Relaxed structures: Ag(111) on LaOBr(001) (matlockite structure)

The metal film is strained to fit the substrate, and the learned potential PET-MAD placed it. DFT then relaxed the substrate's upper half and the film's two nearest planes, with the rest of the film rigid.

The substrate's slab alone (20 Br, 20 La and 20 O atoms), relaxed in r2SCAN+rVV10:
60
Lattice="4.1434 4.1434 0 -12.4303 8.2869 0 0 0 34.1291" pbc="T T F"
Br -2.073 4.141 5.5
Br 2.07 4.141 5.5
Br -10.36 8.285 5.5
Br -6.217 8.285 5.5
Br -2.073 8.285 5.5
La -0.002 2.07 7.087
La -8.289 6.213 7.087
La -4.145 6.213 7.087
La -0.002 6.213 7.087
La -8.289 10.357 7.087
O -2.074 2.07 8.278
O 2.07 2.07 8.278
O -4.146 4.142 8.278
O -0.002 4.142 8.278
O 4.141 4.142 8.278
O -6.217 6.213 8.278
O -2.074 6.213 8.278
O -8.289 8.285 8.278
O -4.146 8.285 8.278
O -6.217 10.357 8.278
La -2.073 4.142 9.472
La 2.07 4.142 9.472
La -10.36 8.285 9.472
La -6.217 8.285 9.472
La -2.073 8.285 9.472
Br 0 2.072 10.97
Br -8.287 6.215 10.97
Br -4.143 6.215 10.97
Br 0 6.215 10.97
Br -8.287 10.359 10.97
Br -6.215 4.143 13.006
Br -2.072 4.143 13.006
Br 2.072 4.143 13.006
Br -10.359 8.287 13.006
Br -6.215 8.287 13.006
La -0.002 2.07 14.503
La -8.289 6.213 14.503
La -4.145 6.213 14.503
La -0.002 6.213 14.503
La -8.289 10.357 14.503
O -2.074 2.07 15.696
O 2.069 2.07 15.696
O -4.146 4.141 15.696
O -0.003 4.141 15.696
O 4.141 4.141 15.696
O -6.218 6.213 15.696
O -2.074 6.213 15.696
O -8.289 8.285 15.696
O -4.146 8.285 15.696
O -6.218 10.357 15.696
La -2.074 4.141 16.887
La 2.069 4.141 16.887
La -10.361 8.285 16.887
La -6.218 8.285 16.887
La -2.074 8.285 16.887
Br -0.002 2.07 18.474
Br -8.289 6.213 18.474
Br -4.146 6.213 18.474
Br -0.002 6.213 18.474
Br -8.289 10.356 18.474

The strained film alone (48 Ag atoms), relaxed in r2SCAN+rVV10:
48
Lattice="4.1434 4.1434 0 -12.4303 8.2869 0 0 0 34.1291" pbc="T T F"
Ag -1.709 1.714 20.778
Ag 0.363 3.785 20.778
Ag -2.4 4.476 20.778
Ag -5.162 5.167 20.778
Ag -7.924 5.857 20.778
Ag -0.328 6.548 20.778
Ag -3.09 7.238 20.778
Ag -5.853 7.929 20.778
Ag -8.615 8.619 20.778
Ag -11.377 9.31 20.778
Ag -6.543 10.691 20.778
Ag -9.305 11.382 20.778
Ag -0.52 0.528 23.128
Ag 1.552 2.6 23.128
Ag -1.21 3.291 23.128
Ag -3.972 3.981 23.128
Ag -6.735 4.672 23.128
Ag 0.862 5.362 23.128
Ag -1.901 6.053 23.128
Ag -4.663 6.743 23.128
Ag -7.425 7.434 23.128
Ag -10.188 8.124 23.128
Ag -5.354 9.506 23.128
Ag -8.116 10.196 23.128
Ag -0.024 2.113 25.45
Ag -2.786 2.803 25.45
Ag 2.048 4.184 25.45
Ag -0.714 4.875 25.45
Ag -3.477 5.565 25.45
Ag -6.239 6.256 25.45
Ag -9.001 6.947 25.45
Ag -1.405 7.637 25.45
Ag -4.167 8.328 25.45
Ag -6.929 9.018 25.45
Ag -9.692 9.709 25.45
Ag -7.62 11.781 25.45
Ag -1.635 1.652 27.802
Ag 0.437 3.724 27.802
Ag -2.326 4.415 27.802
Ag -5.088 5.105 27.802
Ag -7.85 5.796 27.802
Ag -0.254 6.486 27.802
Ag -3.016 7.177 27.802
Ag -5.778 7.867 27.802
Ag -8.541 8.558 27.802
Ag -11.303 9.249 27.802
Ag -6.469 10.63 27.802
Ag -9.231 11.32 27.802
